Relaxed crystal structures

InHTe (P213), relaxed in r2SCAN:
{"group": "P2_13", "cell": {"a": 6.928}, "sites": [["In", "4a", 0.4322, 0.4322, 0.4322], ["Te", "4a", 0.9632, 0.9632, 0.9632], ["H", "4a", 0.5759, 0.5759, 0.5759]]}

In2AlHTe4 (Cm), relaxed in r2SCAN:
{"group": "Cm", "cell": {"a": 14.383, "b": 4.301, "c": 10.315, "beta": 119.26}, "sites": [["In", "2a", 0, 0, 0], ["In", "2a", 0.6261, 0, 0.4134], ["Al", "2a", 0.1969, 0, 0.8234], ["Te", "2a", 0.3779, 0, 0.8138], ["Te", "2a", 0.5891, 0, 0.662], ["Te", "2a", 0.9851, 0, 0.2633], ["Te", "2a", 0.2115, 0, 0.0803], ["H", "2a", 0.755, 0, 0.4456]]}

In2AlHTe3S (Cm), relaxed in r2SCAN:
{"group": "Cm", "cell": {"a": 13.677, "b": 4.277, "c": 10.224, "beta": 118.92}, "sites": [["In", "2a", 0, 0, 0], ["In", "2a", 0.6283, 0, 0.4191], ["Al", "2a", 0.1811, 0, 0.8258], ["Te", "2a", 0.3712, 0, 0.8161], ["Te", "2a", 0.5739, 0, 0.6565], ["Te", "2a", 0.9823, 0, 0.262], ["S", "2a", 0.1918, 0, 0.0463], ["H", "2a", 0.7651, 0, 0.4577]]}

In3AlH2Te4 (P2/m), relaxed in r2SCAN:
{"group": "P2/m", "cell": {"a": 10.439, "b": 4.31, "c": 13.317, "beta": 91.61}, "sites": [["In", "2m", 0.1059, 0, 0.0693], ["In", "2m", 0.6039, 0, 0.4344], ["In", "2n", 0.8958, 0.5, 0.2734], ["Al", "2n", 0.399, 0.5, 0.2238], ["Te", "2n", 0.2841, 0.5, 0.0446], ["Te", "2m", 0.5534, 0, 0.221], ["Te", "2n", 0.7818, 0.5, 0.4625], ["Te", "2m", 0.0715, 0, 0.2814], ["H", "2n", 0.317, 0.5, 0.3218], ["H", "2n", 0.8012, 0.5, 0.1654]]}

In3SiH3Te3 (Cm), relaxed in r2SCAN:
{"group": "Cm", "cell": {"a": 15.329, "b": 4.406, "c": 10.558, "beta": 124.27}, "sites": [["In", "2a", 0, 0, 0], ["In", "2a", 0.6103, 0, 0.4185], ["In", "2a", 0.2025, 0, 0.8428], ["Te", "2a", 0.3748, 0, 0.8119], ["Te", "2a", 0.5758, 0, 0.6548], ["Te", "2a", 0.9767, 0, 0.2485], ["Si", "2a", 0.1933, 0, 0.0796], ["H", "2a", 0.735, 0, 0.4562], ["H", "4b", 0.2456, 0.27, 0.178]]}

In2SiH2Te2 (Imm2), relaxed in r2SCAN:
{"group": "Imm2", "cell": {"a": 13.972, "b": 4.429, "c": 6.198}, "sites": [["In", "4c", 0.1578, 0, 0], ["Te", "4c", 0.3393, 0, 0.2072], ["Si", "2a", 0, 0, 0.2177], ["H", "4d", 0, 0.2681, 0.3612]]}

In3PH2Te3 (P1), relaxed in r2SCAN:
{"group": "P1", "cell": {"a": 7.55, "b": 4.371, "c": 9.261, "alpha": 76.73, "beta": 76.45, "gamma": 73.42}, "sites": [["In", "1a", 0, 0, 0], ["In", "1a", 0.8093, 0.3882, 0.4175], ["In", "1a", 0.5348, 0.8212, 0.831], ["Te", "1a", 0.9316, 0.6259, 0.8142], ["Te", "1a", 0.4771, 0.442, 0.6416], ["Te", "1a", 0.7002, 0.022, 0.2506], ["P", "1a", 0.3152, 0.7789, 0.0824], ["H", "1a", 0.0294, 0.2507, 0.4634], ["H", "1a", 0.318, 0.0891, 0.105]]}
